Relaxed structures from a DFT study of these cases, among others:
- the reaction Ga* + F* + HCl(g) → GaCl* + HF(g) at the added Ga atom (originally bonded to 6 F) on GaF3(01-12) with one added GaF3 unit
- the reaction GaCl* + 2 F* → GaF2Cl(g) at the added Ga atom (originally bonded to 6 F) on GaF3(01-12) with one added GaF3 unit
- the reaction Ga* + 3 F* → GaF3(g) at the added Ga atom (originally bonded to 6 F) on GaF3(01-12) with one added GaF3 unit
- the reaction Ga* + 3 F* + HCl(g) → GaF2Cl(g) + HF(g) at the added Ga atom (originally bonded to 6 F) on GaF3(01-12) with one added GaF3 unit
- the etch reaction GaF3(s) + HCl(g) → GaF2Cl(g) + HF(g) of bulk GaF3 (R-3c)
- gaseous GaF2Cl
- the reaction Ga* + F* + SiCl4(g) → GaCl* + SiFCl3(g) at the added Ga atom (originally bonded to 6 F) on GaF3(01-12) with one added GaF3 unit
- the reaction Ga* + 3 F* + SiCl4(g) → GaF2Cl(g) + SiFCl3(g) at the added Ga atom (originally bonded to 6 F) on GaF3(01-12) with one added GaF3 unit

They can include metastable forms and reference structures, such as a clean host or a free molecule. Learned potentials proposed many of the starting structures, and made any amorphous part.

A slab (144 F and 48 Ga atoms), relaxed in r2SCAN+rVV10 with the first 56 atoms held:
192
Lattice="14.2072 0 0 0.9766 14.1736 0 0 0 32.5" pbc="T T F"
F 6.819 0.623 6
F 13.922 0.623 6
F 3.511 4.167 6.001
F 10.614 4.166 6
F 7.306 7.71 6
F 14.411 7.71 6.001
F 3.999 11.253 6.001
F 11.103 11.253 6
F 2.131 0.551 7.268
F 9.235 0.551 7.268
F 4.355 1.89 7.332
F 11.459 1.89 7.331
F 5.927 4.095 7.269
F 13.031 4.095 7.268
F 1.047 5.433 7.332
F 8.151 5.433 7.331
F 2.62 7.638 7.269
F 9.723 7.638 7.268
F 4.843 8.977 7.332
F 11.947 8.977 7.331
F 6.415 11.182 7.269
F 13.519 11.181 7.269
F 1.536 12.52 7.332
F 8.639 12.52 7.331
Ga 0.254 0.226 7.605
Ga 7.357 0.226 7.605
Ga 4.05 3.77 7.606
Ga 11.153 3.77 7.605
Ga 0.742 7.313 7.606
Ga 7.846 7.313 7.605
Ga 4.538 10.857 7.606
Ga 11.642 10.857 7.605
Ga 3.792 0.278 8.02
Ga 10.896 0.278 8.02
Ga 0.484 3.821 8.02
Ga 7.588 3.821 8.02
Ga 4.28 7.365 8.02
Ga 11.384 7.365 8.02
Ga 0.973 10.908 8.02
Ga 8.076 10.908 8.02
F 7.137 2.047 8.249
F 14.241 2.047 8.249
F 2.252 3.317 8.225
F 9.355 3.317 8.225
F 3.829 5.591 8.25
F 10.933 5.591 8.249
F 6.048 6.86 8.226
F 13.151 6.86 8.225
F 7.626 9.134 8.249
F 14.729 9.134 8.25
F 2.74 10.403 8.226
F 9.844 10.403 8.225
F 4.318 12.678 8.249
F 11.421 12.678 8.249
F 6.536 13.947 8.225
F 13.639 13.947 8.225
F 4.568 3.445 9.468
F 11.674 3.447 9.464
F 1.275 6.969 9.453
F 8.364 6.995 9.47
F 5.065 10.538 9.472
F 12.126 10.56 9.487
F 1.758 14.084 9.463
F 8.85 14.081 9.469
F 3.418 0.873 9.713
F 10.529 0.869 9.715
F 7.213 4.421 9.711
F 14.32 4.409 9.715
F 3.92 7.959 9.716
F 11.008 7.961 9.708
F 7.716 11.499 9.72
F 14.814 11.541 9.688
F 13.371 7.948 10.838
F 1.538 9.305 10.822
F 2.966 11.504 10.843
F 5.761 0.885 10.861
F 12.878 0.881 10.876
F 1.006 2.229 10.904
F 8.112 2.244 10.882
F 2.457 4.415 10.869
F 9.56 4.434 10.857
F 4.812 5.779 10.881
F 11.919 5.782 10.866
F 6.265 7.972 10.875
F 8.61 9.333 10.894
F 10.055 11.528 10.919
F 5.299 12.867 10.893
F 12.414 12.868 10.926
Ga 0.47 0.452 11.22
Ga 7.567 0.467 11.223
Ga 4.264 4.005 11.22
Ga 11.363 4.013 11.216
Ga 0.967 7.545 11.196
Ga 8.071 7.555 11.227
Ga 4.76 11.089 11.235
Ga 11.859 11.092 11.285
Ga 1.211 11.076 11.426
Ga 4.025 0.467 11.483
Ga 11.124 0.473 11.488
Ga 0.712 4.008 11.487
Ga 7.821 4.019 11.482
Ga 4.524 7.552 11.49
Ga 11.626 7.555 11.471
Ga 8.313 11.107 11.502
F 13.631 10.572 11.705
F 2.219 0.047 11.831
F 9.311 0.056 11.831
F 3.733 2.295 11.846
F 10.823 2.31 11.826
F 6.012 3.593 11.829
F 13.109 3.596 11.835
F 0.433 5.838 11.838
F 7.528 5.846 11.846
F 2.712 7.128 11.823
F 9.816 7.122 11.825
F 4.228 9.379 11.849
F 11.312 9.363 11.843
F 0.96 12.905 11.816
F 8.001 12.936 11.846
F 6.504 10.686 11.851
F 0.091 1.021 13.027
F 7.169 1.11 12.987
F 3.891 4.639 12.991
F 10.996 4.671 12.982
F 0.612 8.193 12.963
F 7.709 8.194 13.002
F 4.384 11.727 13.018
F 11.552 11.655 13.063
F 11.658 0.202 13.245
F 1.233 3.631 13.242
F 8.362 3.687 13.241
F 5.065 7.206 13.247
F 12.196 7.224 13.221
F 1.813 10.717 13.162
F 4.535 0.122 13.253
F 8.82 10.77 13.273
F 13.937 11.856 13.851
F 9.528 1.063 14.41
F 6.266 4.552 14.432
F 1.569 5.936 14.397
F 2.977 8.046 14.45
F 10.11 8.125 14.411
F 12.596 9.548 14.442
F 2.406 0.921 14.463
F 4.828 2.416 14.478
F 11.933 2.494 14.468
F 13.377 4.58 14.469
F 8.652 6.001 14.498
F 5.208 9.525 14.515
F 9.108 13.087 14.47
Ga 1.183 7.721 14.635
F 6.714 11.562 14.636
Ga 0.604 0.714 14.747
Ga 7.736 0.701 14.68
Ga 4.469 4.218 14.675
Ga 11.562 4.293 14.68
Ga 8.306 7.803 14.687
Ga 4.87 11.315 14.738
Ga 12.324 11.371 14.796
Ga 1.201 11.247 14.914
F 1.856 13.038 14.923
Ga 4.242 0.658 15.102
Ga 11.307 0.754 15.09
Ga 0.972 4.224 15.092
Ga 8.064 4.226 15.098
Ga 4.772 7.729 15.118
Ga 11.916 7.826 15.057
Ga 8.667 11.302 15.132
F 6.095 0.24 15.386
F 7.593 2.375 15.441
F 2.823 3.767 15.364
F 9.92 3.831 15.383
F 11.428 5.967 15.424
F 13.762 7.308 15.358
F 6.637 7.38 15.373
F 1.06 9.416 15.38
F 10.562 10.924 15.35
F 3.112 10.966 15.385
F 11.94 13.081 15.397
F 13.16 0.356 15.455
F 0.52 2.393 15.487
F 4.33 5.881 15.456
F 8.208 9.45 15.493
F 4.742 12.991 15.475
F 13.9 11.343 16.096
F 3.846 1.245 16.69
F 10.902 1.33 16.684
F 0.664 4.849 16.687
F 7.67 4.79 16.695
F 4.386 8.283 16.724
F 11.568 8.385 16.665
F 8.372 11.89 16.74

A slab (144 F and 48 Ga atoms), relaxed in r2SCAN+rVV10 with the first 56 atoms held:
192
Lattice="14.2072 0 0 0.9766 14.1736 0 0 0 32.5" pbc="T T F"
F 6.819 0.623 6
F 13.922 0.623 6
F 3.511 4.167 6.001
F 10.614 4.166 6
F 7.306 7.71 6
F 14.411 7.71 6.001
F 3.999 11.253 6.001
F 11.103 11.253 6
F 2.131 0.551 7.268
F 9.235 0.551 7.268
F 4.355 1.89 7.332
F 11.459 1.89 7.331
F 5.927 4.095 7.269
F 13.031 4.095 7.268
F 1.047 5.433 7.332
F 8.151 5.433 7.331
F 2.62 7.638 7.269
F 9.723 7.638 7.268
F 4.843 8.977 7.332
F 11.947 8.977 7.331
F 6.415 11.182 7.269
F 13.519 11.181 7.269
F 1.536 12.52 7.332
F 8.639 12.52 7.331
Ga 0.254 0.226 7.605
Ga 7.357 0.226 7.605
Ga 4.05 3.77 7.606
Ga 11.153 3.77 7.605
Ga 0.742 7.313 7.606
Ga 7.846 7.313 7.605
Ga 4.538 10.857 7.606
Ga 11.642 10.857 7.605
Ga 3.792 0.278 8.02
Ga 10.896 0.278 8.02
Ga 0.484 3.821 8.02
Ga 7.588 3.821 8.02
Ga 4.28 7.365 8.02
Ga 11.384 7.365 8.02
Ga 0.973 10.908 8.02
Ga 8.076 10.908 8.02
F 7.137 2.047 8.249
F 14.241 2.047 8.249
F 2.252 3.317 8.225
F 9.355 3.317 8.225
F 3.829 5.591 8.25
F 10.933 5.591 8.249
F 6.048 6.86 8.226
F 13.151 6.86 8.225
F 7.626 9.134 8.249
F 14.729 9.134 8.25
F 2.74 10.403 8.226
F 9.844 10.403 8.225
F 4.318 12.678 8.249
F 11.421 12.678 8.249
F 6.536 13.947 8.225
F 13.639 13.947 8.225
F 4.579 3.421 9.454
F 11.672 3.451 9.468
F 1.236 6.998 9.475
F 8.372 6.995 9.473
F 5.069 10.544 9.47
F 12.122 10.566 9.49
F 1.756 14.084 9.461
F 8.846 14.079 9.471
F 3.417 0.857 9.72
F 10.522 0.87 9.714
F 7.222 4.415 9.715
F 14.314 4.408 9.712
F 3.923 7.994 9.692
F 11.018 7.956 9.715
F 7.713 11.497 9.721
F 14.818 11.534 9.692
F 2.467 4.392 10.845
F 4.847 5.755 10.825
F 6.278 7.957 10.85
F 5.752 0.868 10.87
F 12.869 0.888 10.867
F 1.009 2.227 10.894
F 8.11 2.238 10.888
F 9.565 4.436 10.867
F 11.92 5.789 10.88
F 13.371 7.963 10.895
F 1.546 9.304 10.875
F 8.61 9.328 10.904
F 2.971 11.5 10.863
F 10.046 11.529 10.916
F 5.287 12.852 10.935
F 12.405 12.874 10.936
Ga 0.46 0.458 11.216
Ga 7.562 0.462 11.225
Ga 4.272 3.996 11.196
Ga 11.371 4.019 11.222
Ga 8.076 7.548 11.235
Ga 4.76 11.072 11.239
Ga 0.966 7.541 11.264
Ga 11.851 11.095 11.289
Ga 4.524 7.525 11.43
Ga 1.202 11.08 11.432
Ga 4.014 0.461 11.494
Ga 11.119 0.481 11.488
Ga 0.717 4.007 11.476
Ga 7.828 4.013 11.49
Ga 11.626 7.563 11.489
Ga 8.311 11.102 11.502
F 2.737 7.019 11.702
F 13.62 10.583 11.717
F 2.206 0.051 11.842
F 9.307 0.057 11.833
F 3.739 2.291 11.847
F 10.819 2.318 11.83
F 6.016 3.583 11.824
F 13.114 3.583 11.833
F 0.417 5.815 11.843
F 9.815 7.129 11.845
F 4.275 9.352 11.827
F 11.294 9.371 11.847
F 0.944 12.918 11.803
F 7.533 5.84 11.852
F 6.506 10.677 11.85
F 8.001 12.929 11.853
F 0.077 1.055 13.017
F 7.152 1.102 12.99
F 3.913 4.647 12.965
F 11.007 4.685 12.991
F 0.676 8.115 13.04
F 7.697 8.196 13.018
F 4.373 11.613 13.072
F 11.506 11.667 13.062
F 11.66 0.234 13.249
F 1.273 3.647 13.226
F 8.375 3.676 13.249
F 5.125 7.17 13.171
F 1.792 10.795 13.174
F 4.504 0.081 13.265
F 12.163 7.235 13.255
F 8.792 10.758 13.287
F 13.878 11.91 13.843
F 3.058 8.299 13.853
F 9.511 1.061 14.38
F 4.837 2.375 14.417
F 6.277 4.488 14.422
F 13.416 4.615 14.421
F 1.715 5.973 14.364
F 12.561 9.579 14.421
F 2.395 0.931 14.48
F 11.931 2.529 14.495
F 8.508 6.005 14.527
F 9.075 13.069 14.477
Ga 4.487 4.169 14.632
F 10.058 8.039 14.577
F 6.63 11.449 14.615
Ga 7.725 0.687 14.678
Ga 0.578 0.783 14.744
Ga 11.599 4.332 14.684
Ga 8.212 7.799 14.73
Ga 1.437 7.779 14.769
Ga 4.797 11.327 14.823
Ga 12.276 11.39 14.794
Ga 4.506 7.681 14.931
Ga 1.135 11.321 14.903
F 1.796 13.107 14.896
Ga 1.014 4.301 15.047
Ga 4.232 0.661 15.106
Ga 11.285 0.779 15.088
Ga 8.066 4.198 15.116
Ga 12.009 7.832 15.087
Ga 8.627 11.282 15.131
F 4.996 9.504 15.164
F 13.895 7.366 15.336
F 1.077 9.509 15.348
F 6.086 0.233 15.393
F 2.856 3.765 15.352
F 9.933 3.897 15.382
F 4.401 5.858 15.406
F 6.421 7.48 15.359
F 10.515 10.936 15.367
F 11.899 13.107 15.386
F 13.137 0.427 15.481
F 7.604 2.353 15.462
F 0.525 2.464 15.465
F 11.525 5.973 15.489
F 8.139 9.441 15.53
F 3.028 11.09 15.454
F 4.753 13.01 15.54
F 2.936 7.716 16.083
F 13.834 11.381 16.09
F 3.872 1.291 16.688
F 10.838 1.353 16.672
F 7.643 4.753 16.712
F 0.721 4.904 16.652
F 11.694 8.431 16.688
F 8.248 11.87 16.722
